Relaxed structures from a DFT study of an adlayer of CN on N/Ti-terminated TiN(100)

They can include metastable forms and reference structures, such as a clean host or a free molecule. Learned potentials proposed many of the starting structures, and made any amorphous part.

A slab (CN49Ti48), relaxed in rev-vdW-DF2 with the first 48 atoms held:
98
Lattice="10.7848 0 0 -4.148 9.9552 0 0 0 22.5" pbc="T T F"
N 0.01 0 6
Ti 2.084 0.415 6
N 4.158 0.83 6
Ti 6.232 1.244 6
N 8.306 1.659 6
Ti -0.405 2.074 6
N 1.669 2.489 6
Ti 3.743 2.904 6
N 5.817 3.318 6
Ti 7.891 3.733 6
N -0.82 4.148 6
Ti 1.254 4.563 6
N 3.328 4.978 6
Ti 5.402 5.392 6
N 7.476 5.807 6
Ti -1.234 6.222 6
N 0.84 6.637 6
Ti 2.914 7.052 6
N 4.988 7.466 6
Ti 7.062 7.881 6
N -1.649 8.296 6
Ti 0.425 8.711 6
N 2.499 9.126 6
Ti 4.573 9.54 6
Ti 0.01 0 8.115
N 2.084 0.415 8.115
Ti 4.158 0.83 8.115
N 6.232 1.244 8.115
Ti 8.306 1.659 8.115
N -0.405 2.074 8.115
Ti 1.669 2.489 8.115
N 3.743 2.904 8.115
Ti 5.817 3.318 8.115
N 7.891 3.733 8.115
Ti -0.82 4.148 8.115
N 1.254 4.563 8.115
Ti 3.328 4.978 8.115
N 5.402 5.392 8.115
Ti 7.476 5.807 8.115
N -1.234 6.222 8.115
Ti 0.84 6.637 8.115
N 2.914 7.052 8.115
Ti 4.988 7.466 8.115
N 7.062 7.881 8.115
Ti -1.649 8.296 8.115
N 0.425 8.711 8.115
Ti 2.499 9.126 8.115
N 4.573 9.54 8.115
Ti 2.084 0.415 10.224
N 4.157 0.836 10.242
Ti 6.232 1.244 10.215
N 8.307 1.653 10.242
Ti -0.404 2.074 10.224
Ti 3.74 2.925 10.233
N 5.817 3.32 10.241
Ti 7.892 3.731 10.221
N -0.814 4.149 10.242
Ti 1.275 4.568 10.233
Ti 5.385 5.405 10.22
N 7.474 5.806 10.242
Ti -1.235 6.222 10.215
N 0.842 6.638 10.241
Ti 2.932 7.041 10.22
Ti 7.043 7.877 10.234
N -1.655 8.295 10.242
Ti 0.423 8.711 10.221
N 2.499 9.123 10.242
Ti 4.576 9.521 10.234
N 1.671 2.491 10.251
N 3.329 4.978 10.272
N 4.987 7.465 10.262
N -4.139 9.954 10.252
Ti 4.157 0.831 12.235
Ti 8.306 1.657 12.235
Ti 1.676 2.499 12.249
Ti 5.818 3.314 12.232
Ti -0.818 4.148 12.235
Ti 7.484 5.805 12.232
Ti 0.835 6.636 12.232
Ti -1.651 8.295 12.235
Ti 2.494 9.131 12.232
Ti -4.142 9.949 12.249
N 5.446 5.359 12.274
N 2.866 7.079 12.274
N 2.083 0.416 12.385
N 6.232 1.243 12.377
N -0.403 2.074 12.385
N 3.75 2.901 12.386
N 7.898 3.728 12.38
N 1.25 4.568 12.386
Ti 3.341 4.997 12.385
N -1.235 6.221 12.377
Ti 4.977 7.45 12.372
N 7.065 7.876 12.395
N 0.418 8.715 12.38
N 4.567 9.542 12.394
C 4.303 6.44 14.334
N 3.671 5.491 14.653

A slab (CN49Ti48), relaxed in rev-vdW-DF2 with the first 48 atoms held:
98
Lattice="10.7848 0 0 -4.148 9.9552 0 0 0 22.5" pbc="T T F"
N 0.01 0 6
Ti 2.084 0.415 6
N 4.158 0.83 6
Ti 6.232 1.244 6
N 8.306 1.659 6
Ti -0.405 2.074 6
N 1.669 2.489 6
Ti 3.743 2.904 6
N 5.817 3.318 6
Ti 7.891 3.733 6
N -0.82 4.148 6
Ti 1.254 4.563 6
N 3.328 4.978 6
Ti 5.402 5.392 6
N 7.476 5.807 6
Ti -1.234 6.222 6
N 0.84 6.637 6
Ti 2.914 7.052 6
N 4.988 7.466 6
Ti 7.062 7.881 6
N -1.649 8.296 6
Ti 0.425 8.711 6
N 2.499 9.126 6
Ti 4.573 9.54 6
Ti 0.01 0 8.115
N 2.084 0.415 8.115
Ti 4.158 0.83 8.115
N 6.232 1.244 8.115
Ti 8.306 1.659 8.115
N -0.405 2.074 8.115
Ti 1.669 2.489 8.115
N 3.743 2.904 8.115
Ti 5.817 3.318 8.115
N 7.891 3.733 8.115
Ti -0.82 4.148 8.115
N 1.254 4.563 8.115
Ti 3.328 4.978 8.115
N 5.402 5.392 8.115
Ti 7.476 5.807 8.115
N -1.234 6.222 8.115
Ti 0.84 6.637 8.115
N 2.914 7.052 8.115
Ti 4.988 7.466 8.115
N 7.062 7.881 8.115
Ti -1.649 8.296 8.115
N 0.425 8.711 8.115
Ti 2.499 9.126 8.115
N 4.573 9.54 8.115
Ti 2.093 0.421 10.222
N 4.161 0.828 10.247
Ti 6.233 1.212 10.227
N 8.306 1.659 10.249
Ti -0.4 2.079 10.224
N 1.67 2.488 10.243
Ti 3.74 2.893 10.222
N 5.817 3.314 10.245
Ti 7.893 3.74 10.224
N -0.82 4.148 10.245
Ti 1.252 4.556 10.224
N 3.328 4.982 10.245
Ti 5.405 5.403 10.222
N 7.475 5.808 10.243
Ti -1.24 6.217 10.224
N 0.84 6.637 10.249
Ti 2.912 7.084 10.227
N 4.985 7.468 10.247
Ti 7.053 7.875 10.222
N -1.645 8.297 10.245
Ti 0.455 8.722 10.227
N 2.499 9.126 10.242
Ti 4.542 9.529 10.227
N -4.142 9.954 10.245
Ti 0.012 0.001 12.235
Ti 4.162 0.827 12.248
Ti 8.304 1.656 12.246
Ti 1.672 2.487 12.24
Ti 5.817 3.32 12.235
Ti -0.82 4.148 12.242
Ti 3.328 4.976 12.235
Ti 7.474 5.809 12.24
Ti 0.841 6.64 12.246
Ti 4.984 7.469 12.248
Ti -1.651 8.296 12.235
N 2.084 0.413 12.38
N 6.23 1.262 12.353
N -0.404 2.073 12.382
N 3.745 2.905 12.38
N 7.89 3.733 12.382
N 1.255 4.563 12.382
N 5.401 5.391 12.38
N -1.235 6.223 12.382
N 2.915 7.035 12.354
N 7.062 7.883 12.38
N 0.408 8.706 12.353
Ti 2.499 9.126 12.411
N 4.589 9.545 12.353
C 2.499 9.131 14.565
N 2.5 9.139 15.736

A slab (CN49Ti48), relaxed in rev-vdW-DF2 with the first 48 atoms held:
98
Lattice="10.7848 0 0 -4.148 9.9552 0 0 0 22.5" pbc="T T F"
N 0.01 0 6
Ti 2.084 0.415 6
N 4.158 0.83 6
Ti 6.232 1.244 6
N 8.306 1.659 6
Ti -0.405 2.074 6
N 1.669 2.489 6
Ti 3.743 2.904 6
N 5.817 3.318 6
Ti 7.891 3.733 6
N -0.82 4.148 6
Ti 1.254 4.563 6
N 3.328 4.978 6
Ti 5.402 5.392 6
N 7.476 5.807 6
Ti -1.234 6.222 6
N 0.84 6.637 6
Ti 2.914 7.052 6
N 4.988 7.466 6
Ti 7.062 7.881 6
N -1.649 8.296 6
Ti 0.425 8.711 6
N 2.499 9.126 6
Ti 4.573 9.54 6
Ti 0.01 0 8.115
N 2.084 0.415 8.115
Ti 4.158 0.83 8.115
N 6.232 1.244 8.115
Ti 8.306 1.659 8.115
N -0.405 2.074 8.115
Ti 1.669 2.489 8.115
N 3.743 2.904 8.115
Ti 5.817 3.318 8.115
N 7.891 3.733 8.115
Ti -0.82 4.148 8.115
N 1.254 4.563 8.115
Ti 3.328 4.978 8.115
N 5.402 5.392 8.115
Ti 7.476 5.807 8.115
N -1.234 6.222 8.115
Ti 0.84 6.637 8.115
N 2.914 7.052 8.115
Ti 4.988 7.466 8.115
N 7.062 7.881 8.115
Ti -1.649 8.296 8.115
N 0.425 8.711 8.115
Ti 2.499 9.126 8.115
N 4.573 9.54 8.115
N 0.011 -0.001 10.243
Ti 2.081 0.404 10.222
N 4.158 0.825 10.245
Ti 6.234 1.251 10.224
N 8.306 1.659 10.245
Ti -0.407 2.068 10.224
N 1.669 2.493 10.245
Ti 3.746 2.914 10.222
N 5.816 3.319 10.243
Ti 7.886 3.729 10.224
N -0.819 4.148 10.249
Ti 1.253 4.595 10.227
N 3.325 4.979 10.247
Ti 5.394 5.386 10.222
N 7.48 5.809 10.245
Ti -1.205 6.233 10.227
N 0.839 6.637 10.242
Ti 2.884 7.04 10.227
N 4.984 7.465 10.245
Ti 7.07 7.888 10.222
N -1.646 8.294 10.247
Ti 0.426 8.679 10.227
N 2.498 9.125 10.249
Ti 4.578 9.545 10.224
Ti 4.158 0.831 12.235
Ti 8.306 1.659 12.241
Ti 1.669 2.487 12.235
Ti 5.815 3.32 12.24
Ti -0.818 4.151 12.246
Ti 3.325 4.98 12.248
Ti 7.475 5.807 12.235
Ti 4.989 7.467 12.235
Ti -1.645 8.293 12.248
Ti 2.497 9.123 12.246
Ti -4.136 9.954 12.24
N 2.086 0.416 12.38
N 6.231 1.244 12.382
N -0.404 2.074 12.382
N 3.741 2.902 12.38
N 7.891 3.734 12.382
N 1.256 4.546 12.353
N 5.403 5.394 12.38
N -1.251 6.217 12.353
Ti 0.839 6.637 12.411
N 2.93 7.057 12.354
N 7.061 7.879 12.38
N 0.423 8.728 12.353
N 4.573 9.539 12.382
C 0.835 6.635 14.565
N 0.828 6.632 15.736

A slab (CN49Ti48), relaxed in rev-vdW-DF2 with the first 48 atoms held:
98
Lattice="10.7848 0 0 -4.148 9.9552 0 0 0 22.5" pbc="T T F"
N 0.01 0 6
Ti 2.084 0.415 6
N 4.158 0.83 6
Ti 6.232 1.244 6
N 8.306 1.659 6
Ti -0.405 2.074 6
N 1.669 2.489 6
Ti 3.743 2.904 6
N 5.817 3.318 6
Ti 7.891 3.733 6
N -0.82 4.148 6
Ti 1.254 4.563 6
N 3.328 4.978 6
Ti 5.402 5.392 6
N 7.476 5.807 6
Ti -1.234 6.222 6
N 0.84 6.637 6
Ti 2.914 7.052 6
N 4.988 7.466 6
Ti 7.062 7.881 6
N -1.649 8.296 6
Ti 0.425 8.711 6
N 2.499 9.126 6
Ti 4.573 9.54 6
Ti 0.01 0 8.115
N 2.084 0.415 8.115
Ti 4.158 0.83 8.115
N 6.232 1.244 8.115
Ti 8.306 1.659 8.115
N -0.405 2.074 8.115
Ti 1.669 2.489 8.115
N 3.743 2.904 8.115
Ti 5.817 3.318 8.115
N 7.891 3.733 8.115
Ti -0.82 4.148 8.115
N 1.254 4.563 8.115
Ti 3.328 4.978 8.115
N 5.402 5.392 8.115
Ti 7.476 5.807 8.115
N -1.234 6.222 8.115
Ti 0.84 6.637 8.115
N 2.914 7.052 8.115
Ti 4.988 7.466 8.115
N 7.062 7.881 8.115
Ti -1.649 8.296 8.115
N 0.425 8.711 8.115
Ti 2.499 9.126 8.115
N 4.573 9.54 8.115
N 0.01 0 10.248
Ti 2.089 0.419 10.224
N 4.159 0.829 10.242
Ti 6.229 1.235 10.222
N 8.306 1.655 10.245
Ti -0.403 2.081 10.224
N 1.669 2.489 10.245
Ti 3.741 2.897 10.224
N 5.817 3.323 10.245
Ti 7.894 3.743 10.222
N -0.821 4.149 10.242
Ti 1.249 4.558 10.224
N 3.328 4.978 10.248
Ti 5.401 5.423 10.225
N 7.474 5.809 10.246
Ti -1.242 6.216 10.222
N 0.844 6.638 10.245
Ti 2.942 7.062 10.225
Ti 7.033 7.87 10.225
N -1.653 8.295 10.245
Ti 0.433 8.717 10.222
N 2.502 9.124 10.246
Ti 4.574 9.51 10.225
N 4.988 7.466 10.256
Ti 4.161 0.828 12.24
Ti 8.306 1.662 12.234
Ti 1.669 2.489 12.241
Ti 5.817 3.316 12.234
Ti -0.822 4.15 12.24
Ti 3.331 4.981 12.243
Ti 7.472 5.81 12.245
Ti 0.837 6.636 12.234
Ti -1.647 8.297 12.234
Ti 2.503 9.123 12.245
Ti -4.141 9.951 12.243
N 5.404 5.375 12.35
N 2.897 7.046 12.35
N 7.078 7.886 12.35
N 4.571 9.558 12.35
N 2.084 0.414 12.382
N 6.234 1.246 12.38
N -0.406 2.074 12.382
N 3.744 2.904 12.382
N 7.89 3.732 12.38
N 1.254 4.564 12.382
N -1.234 6.224 12.38
Ti 4.988 7.466 12.429
N 0.424 8.709 12.38
N 4.988 7.468 14.481
C 4.991 7.472 15.663

A slab (C2N50Ti48), relaxed in rev-vdW-DF2 with the first 48 atoms held:
100
Lattice="10.7848 0 0 -4.148 9.9552 0 0 0 22.5" pbc="T T F"
N 0.01 0 6
Ti 2.084 0.415 6
N 4.158 0.83 6
Ti 6.232 1.244 6
N 8.306 1.659 6
Ti -0.405 2.074 6
N 1.669 2.489 6
Ti 3.743 2.904 6
N 5.817 3.318 6
Ti 7.891 3.733 6
N -0.82 4.148 6
Ti 1.254 4.563 6
N 3.328 4.978 6
Ti 5.402 5.392 6
N 7.476 5.807 6
Ti -1.234 6.222 6
N 0.84 6.637 6
Ti 2.914 7.052 6
N 4.988 7.466 6
Ti 7.062 7.881 6
N -1.649 8.296 6
Ti 0.425 8.711 6
N 2.499 9.126 6
Ti 4.573 9.54 6
Ti 0.01 0 8.115
N 2.084 0.415 8.115
Ti 4.158 0.83 8.115
N 6.232 1.244 8.115
Ti 8.306 1.659 8.115
N -0.405 2.074 8.115
Ti 1.669 2.489 8.115
N 3.743 2.904 8.115
Ti 5.817 3.318 8.115
N 7.891 3.733 8.115
Ti -0.82 4.148 8.115
N 1.254 4.563 8.115
Ti 3.328 4.978 8.115
N 5.402 5.392 8.115
Ti 7.476 5.807 8.115
N -1.234 6.222 8.115
Ti 0.84 6.637 8.115
N 2.914 7.052 8.115
Ti 4.988 7.466 8.115
N 7.062 7.881 8.115
Ti -1.649 8.296 8.115
N 0.425 8.711 8.115
Ti 2.499 9.126 8.115
N 4.573 9.54 8.115
Ti 2.103 0.403 10.223
Ti 6.212 1.24 10.226
N 8.302 1.653 10.241
Ti -0.406 2.073 10.222
Ti 3.744 2.906 10.244
Ti 7.891 3.732 10.222
N -0.815 4.155 10.242
Ti 1.277 4.568 10.225
Ti 5.384 5.405 10.223
Ti -1.238 6.245 10.225
N 0.841 6.639 10.239
Ti 2.931 7.039 10.219
Ti 7.064 7.883 10.244
Ti 0.407 8.722 10.219
N 2.497 9.123 10.242
Ti 4.577 9.52 10.226
N 4.156 0.834 10.261
N 1.671 2.488 10.251
N 5.816 3.319 10.25
N 3.33 4.972 10.271
N 7.475 5.808 10.251
N 4.993 7.466 10.261
N -1.655 8.296 10.271
N -4.137 9.954 10.25
Ti 8.304 1.657 12.234
Ti 1.671 2.504 12.245
Ti 5.815 3.308 12.245
Ti -0.819 4.149 12.233
Ti 7.49 5.814 12.245
Ti 0.836 6.631 12.228
Ti 2.503 9.131 12.227
Ti -4.146 9.949 12.245
N 2.037 0.445 12.272
N 5.448 5.36 12.271
N 2.873 7.076 12.266
N 0.463 8.683 12.266
Ti 4.149 0.817 12.371
N 6.235 1.239 12.386
N -0.409 2.078 12.377
N 3.744 2.902 12.394
N 7.897 3.73 12.377
N 1.25 4.567 12.376
Ti 3.338 4.993 12.391
N -1.229 6.22 12.376
Ti 4.98 7.453 12.371
N 7.06 7.881 12.394
Ti -1.639 8.311 12.392
N 4.567 9.541 12.385
C 4.297 6.435 14.325
C -0.676 9.751 14.325
N 3.659 5.48 14.614
N -1.311 8.794 14.614

A slab (C2N50Ti48), relaxed in rev-vdW-DF2 with the first 48 atoms held:
100
Lattice="10.7848 0 0 -4.148 9.9552 0 0 0 22.5" pbc="T T F"
N 0.01 0 6
Ti 2.084 0.415 6
N 4.158 0.83 6
Ti 6.232 1.244 6
N 8.306 1.659 6
Ti -0.405 2.074 6
N 1.669 2.489 6
Ti 3.743 2.904 6
N 5.817 3.318 6
Ti 7.891 3.733 6
N -0.82 4.148 6
Ti 1.254 4.563 6
N 3.328 4.978 6
Ti 5.402 5.392 6
N 7.476 5.807 6
Ti -1.234 6.222 6
N 0.84 6.637 6
Ti 2.914 7.052 6
N 4.988 7.466 6
Ti 7.062 7.881 6
N -1.649 8.296 6
Ti 0.425 8.711 6
N 2.499 9.126 6
Ti 4.573 9.54 6
Ti 0.01 0 8.115
N 2.084 0.415 8.115
Ti 4.158 0.83 8.115
N 6.232 1.244 8.115
Ti 8.306 1.659 8.115
N -0.405 2.074 8.115
Ti 1.669 2.489 8.115
N 3.743 2.904 8.115
Ti 5.817 3.318 8.115
N 7.891 3.733 8.115
Ti -0.82 4.148 8.115
N 1.254 4.563 8.115
Ti 3.328 4.978 8.115
N 5.402 5.392 8.115
Ti 7.476 5.807 8.115
N -1.234 6.222 8.115
Ti 0.84 6.637 8.115
N 2.914 7.052 8.115
Ti 4.988 7.466 8.115
N 7.062 7.881 8.115
Ti -1.649 8.296 8.115
N 0.425 8.711 8.115
Ti 2.499 9.126 8.115
N 4.573 9.54 8.115
Ti 2.101 0.403 10.222
Ti 6.21 1.262 10.244
N 8.3 1.66 10.241
Ti -0.406 2.072 10.22
N 1.675 2.487 10.243
Ti 3.767 2.89 10.244
Ti 7.874 3.745 10.221
N -0.823 4.153 10.243
Ti 1.254 4.563 10.208
N 3.332 4.973 10.241
Ti 5.42 5.381 10.222
Ti -1.256 6.239 10.244
N 0.834 6.638 10.241
Ti 2.913 7.05 10.22
N 4.994 7.465 10.243
Ti 7.086 7.868 10.244
Ti 0.407 8.723 10.222
N 2.495 9.131 10.243
Ti 4.573 9.54 10.208
N -4.135 9.95 10.241
N 4.159 0.831 10.27
N 5.816 3.316 10.281
N 7.477 5.808 10.27
N -1.651 8.294 10.281
Ti 8.305 1.654 12.232
Ti 1.666 2.495 12.231
Ti -0.813 4.147 12.231
Ti 3.324 4.975 12.232
Ti 0.839 6.632 12.232
Ti 4.984 7.472 12.231
Ti 2.505 9.125 12.231
Ti -4.142 9.953 12.232
N 2.038 0.443 12.27
N 7.935 3.702 12.27
N 5.357 5.42 12.27
N 0.468 8.679 12.27
Ti 4.155 0.826 12.383
N 6.239 1.239 12.398
N -0.405 2.074 12.374
N 3.736 2.908 12.397
Ti 5.824 3.329 12.406
N 1.254 4.561 12.368
Ti 7.474 5.803 12.383
N -1.227 6.217 12.398
N 2.914 7.052 12.374
N 7.054 7.886 12.397
Ti -1.642 8.306 12.406
N 4.572 9.539 12.368
C 6.793 4.783 14.326
C -0.673 9.76 14.326
N 6.157 3.829 14.622
N -1.309 8.806 14.622

A slab (C2N50Ti48), relaxed in rev-vdW-DF2 with the first 48 atoms held:
100
Lattice="10.7848 0 0 -4.148 9.9552 0 0 0 22.5" pbc="T T F"
N 0.01 0 6
Ti 2.084 0.415 6
N 4.158 0.83 6
Ti 6.232 1.244 6
N 8.306 1.659 6
Ti -0.405 2.074 6
N 1.669 2.489 6
Ti 3.743 2.904 6
N 5.817 3.318 6
Ti 7.891 3.733 6
N -0.82 4.148 6
Ti 1.254 4.563 6
N 3.328 4.978 6
Ti 5.402 5.392 6
N 7.476 5.807 6
Ti -1.234 6.222 6
N 0.84 6.637 6
Ti 2.914 7.052 6
N 4.988 7.466 6
Ti 7.062 7.881 6
N -1.649 8.296 6
Ti 0.425 8.711 6
N 2.499 9.126 6
Ti 4.573 9.54 6
Ti 0.01 0 8.115
N 2.084 0.415 8.115
Ti 4.158 0.83 8.115
N 6.232 1.244 8.115
Ti 8.306 1.659 8.115
N -0.405 2.074 8.115
Ti 1.669 2.489 8.115
N 3.743 2.904 8.115
Ti 5.817 3.318 8.115
N 7.891 3.733 8.115
Ti -0.82 4.148 8.115
N 1.254 4.563 8.115
Ti 3.328 4.978 8.115
N 5.402 5.392 8.115
Ti 7.476 5.807 8.115
N -1.234 6.222 8.115
Ti 0.84 6.637 8.115
N 2.914 7.052 8.115
Ti 4.988 7.466 8.115
N 7.062 7.881 8.115
Ti -1.649 8.296 8.115
N 0.425 8.711 8.115
Ti 2.499 9.126 8.115
N 4.573 9.54 8.115
Ti 2.102 0.402 10.223
Ti 6.209 1.239 10.225
N 8.302 1.653 10.242
Ti -0.405 2.075 10.222
N 1.671 2.489 10.249
Ti 3.744 2.903 10.243
N 5.816 3.318 10.25
Ti 7.891 3.733 10.222
N -0.815 4.154 10.242
Ti 1.277 4.569 10.226
Ti 5.385 5.404 10.224
Ti -1.239 6.242 10.226
N 0.841 6.639 10.24
Ti 2.932 7.041 10.219
Ti 7.062 7.88 10.245
Ti 0.406 8.721 10.219
N 2.498 9.123 10.24
Ti 4.577 9.521 10.226
N 0.011 -0.001 10.251
N 4.156 0.835 10.271
N 3.33 4.972 10.271
N 7.475 5.808 10.252
N 4.993 7.466 10.261
N -1.654 8.296 10.261
Ti 8.304 1.657 12.234
Ti 1.674 2.501 12.245
Ti 5.813 3.305 12.245
Ti -0.818 4.15 12.234
Ti 7.488 5.811 12.245
Ti 0.838 6.63 12.227
Ti 2.499 9.133 12.227
Ti 6.636 9.952 12.245
N 2.039 0.448 12.273
N 5.447 5.359 12.272
N 2.873 7.077 12.265
N 0.466 8.687 12.266
Ti 4.148 0.813 12.392
N 6.236 1.239 12.377
N -0.409 2.078 12.377
N 3.743 2.904 12.386
N 7.896 3.729 12.377
N 1.25 4.568 12.377
Ti 3.339 4.993 12.392
N -1.23 6.22 12.386
Ti 4.98 7.456 12.371
N 7.061 7.881 12.403
Ti -1.642 8.309 12.372
N 4.568 9.542 12.385
C 4.299 6.439 14.326
C -0.957 9.321 14.327
N 3.833 0.318 14.614
N 3.657 5.487 14.613

A slab (C2N50Ti48), relaxed in rev-vdW-DF2 with the first 48 atoms held:
100
Lattice="10.7848 0 0 -4.148 9.9552 0 0 0 22.5" pbc="T T F"
N 0.01 0 6
Ti 2.084 0.415 6
N 4.158 0.83 6
Ti 6.232 1.244 6
N 8.306 1.659 6
Ti -0.405 2.074 6
N 1.669 2.489 6
Ti 3.743 2.904 6
N 5.817 3.318 6
Ti 7.891 3.733 6
N -0.82 4.148 6
Ti 1.254 4.563 6
N 3.328 4.978 6
Ti 5.402 5.392 6
N 7.476 5.807 6
Ti -1.234 6.222 6
N 0.84 6.637 6
Ti 2.914 7.052 6
N 4.988 7.466 6
Ti 7.062 7.881 6
N -1.649 8.296 6
Ti 0.425 8.711 6
N 2.499 9.126 6
Ti 4.573 9.54 6
Ti 0.01 0 8.115
N 2.084 0.415 8.115
Ti 4.158 0.83 8.115
N 6.232 1.244 8.115
Ti 8.306 1.659 8.115
N -0.405 2.074 8.115
Ti 1.669 2.489 8.115
N 3.743 2.904 8.115
Ti 5.817 3.318 8.115
N 7.891 3.733 8.115
Ti -0.82 4.148 8.115
N 1.254 4.563 8.115
Ti 3.328 4.978 8.115
N 5.402 5.392 8.115
Ti 7.476 5.807 8.115
N -1.234 6.222 8.115
Ti 0.84 6.637 8.115
N 2.914 7.052 8.115
Ti 4.988 7.466 8.115
N 7.062 7.881 8.115
Ti -1.649 8.296 8.115
N 0.425 8.711 8.115
Ti 2.499 9.126 8.115
N 4.573 9.54 8.115
Ti 2.059 0.431 10.243
N 4.152 0.83 10.242
Ti 6.232 1.244 10.22
N 8.312 1.658 10.242
Ti -0.38 2.058 10.243
Ti 3.726 2.915 10.221
N 5.813 3.323 10.243
Ti 7.891 3.733 10.208
N -0.816 4.143 10.242
Ti 1.272 4.551 10.222
Ti 5.381 5.407 10.245
N 7.471 5.809 10.243
Ti -1.234 6.222 10.22
N 0.846 6.635 10.243
Ti 2.935 7.037 10.245
Ti 7.044 7.893 10.221
N -1.652 8.302 10.242
Ti 0.425 8.711 10.208
N 2.503 9.121 10.243
Ti 4.59 9.528 10.222
N 0.011 0.002 10.282
N 1.668 2.486 10.282
N 3.329 4.979 10.269
N 4.987 7.465 10.269
Ti 4.159 0.825 12.231
Ti 8.306 1.663 12.232
Ti 5.824 3.319 12.232
Ti -0.824 4.146 12.232
Ti 7.479 5.801 12.232
Ti 0.837 6.643 12.232
Ti -1.645 8.297 12.232
Ti 2.492 9.125 12.232
N 3.787 2.871 12.269
N 1.208 4.59 12.271
N 7.108 7.853 12.269
N 4.53 9.572 12.27
N 2.092 0.41 12.391
N 6.232 1.244 12.374
N -0.412 2.079 12.391
Ti 1.675 2.497 12.408
N 7.891 3.733 12.367
Ti 3.326 4.973 12.382
N 5.41 5.387 12.406
N -1.234 6.222 12.374
N 2.906 7.056 12.405
Ti 4.991 7.47 12.382
N 0.425 8.71 12.367
Ti -4.144 9.946 12.408
C 2.654 3.961 14.329
C 5.667 8.483 14.329
N 2.018 3.006 14.619
N 6.305 9.438 14.616

A slab (C3N51Ti48), relaxed in rev-vdW-DF2 with the first 48 atoms held:
102
Lattice="10.7848 0 0 -4.148 9.9552 0 0 0 22.5" pbc="T T F"
N 0.01 0 6
Ti 2.084 0.415 6
N 4.158 0.83 6
Ti 6.232 1.244 6
N 8.306 1.659 6
Ti -0.405 2.074 6
N 1.669 2.489 6
Ti 3.743 2.904 6
N 5.817 3.318 6
Ti 7.891 3.733 6
N -0.82 4.148 6
Ti 1.254 4.563 6
N 3.328 4.978 6
Ti 5.402 5.392 6
N 7.476 5.807 6
Ti -1.234 6.222 6
N 0.84 6.637 6
Ti 2.914 7.052 6
N 4.988 7.466 6
Ti 7.062 7.881 6
N -1.649 8.296 6
Ti 0.425 8.711 6
N 2.499 9.126 6
Ti 4.573 9.54 6
Ti 0.01 0 8.115
N 2.084 0.415 8.115
Ti 4.158 0.83 8.115
N 6.232 1.244 8.115
Ti 8.306 1.659 8.115
N -0.405 2.074 8.115
Ti 1.669 2.489 8.115
N 3.743 2.904 8.115
Ti 5.817 3.318 8.115
N 7.891 3.733 8.115
Ti -0.82 4.148 8.115
N 1.254 4.563 8.115
Ti 3.328 4.978 8.115
N 5.402 5.392 8.115
Ti 7.476 5.807 8.115
N -1.234 6.222 8.115
Ti 0.84 6.637 8.115
N 2.914 7.052 8.115
Ti 4.988 7.466 8.115
N 7.062 7.881 8.115
Ti -1.649 8.296 8.115
N 0.425 8.711 8.115
Ti 2.499 9.126 8.115
N 4.573 9.54 8.115
N 0.01 0.001 10.247
Ti 2.101 0.401 10.22
Ti 6.235 1.247 10.235
Ti -0.424 2.084 10.221
N 1.669 2.488 10.25
Ti 3.744 2.907 10.235
N 5.818 3.319 10.247
Ti 7.908 3.72 10.22
Ti 1.258 4.565 10.235
Ti 5.383 5.403 10.22
N 7.476 5.806 10.25
Ti -1.234 6.225 10.235
N 0.84 6.638 10.247
Ti 2.93 7.038 10.221
Ti 7.065 7.883 10.235
Ti 0.406 8.721 10.22
N 2.498 9.125 10.25
Ti 4.573 9.544 10.235
N 4.161 0.834 10.261
N 8.303 1.654 10.271
N -0.817 4.152 10.261
N 3.325 4.972 10.271
N 4.99 7.471 10.261
N -1.653 8.291 10.271
Ti 1.679 2.502 12.239
Ti 5.811 3.309 12.24
Ti 7.486 5.821 12.239
Ti 0.833 6.627 12.24
Ti 2.508 9.139 12.239
Ti -4.144 9.946 12.24
N 2.042 0.441 12.264
N -0.364 2.046 12.265
N 7.85 3.76 12.265
N 5.443 5.364 12.265
N 2.872 7.078 12.265
N 0.465 8.683 12.264
Ti 4.151 0.819 12.368
N 6.23 1.243 12.386
Ti 8.313 1.67 12.396
N 3.743 2.902 12.386
Ti -0.827 4.137 12.369
N 1.253 4.562 12.387
Ti 3.336 4.988 12.397
N -1.234 6.22 12.386
Ti 4.98 7.455 12.369
N 7.06 7.88 12.386
Ti -1.642 8.307 12.395
N 4.572 9.539 12.386
C 9.275 3.114 14.319
C 4.298 6.431 14.318
C -0.679 9.751 14.319
N 8.636 2.154 14.586
N 3.659 5.472 14.586
N -1.32 8.791 14.586
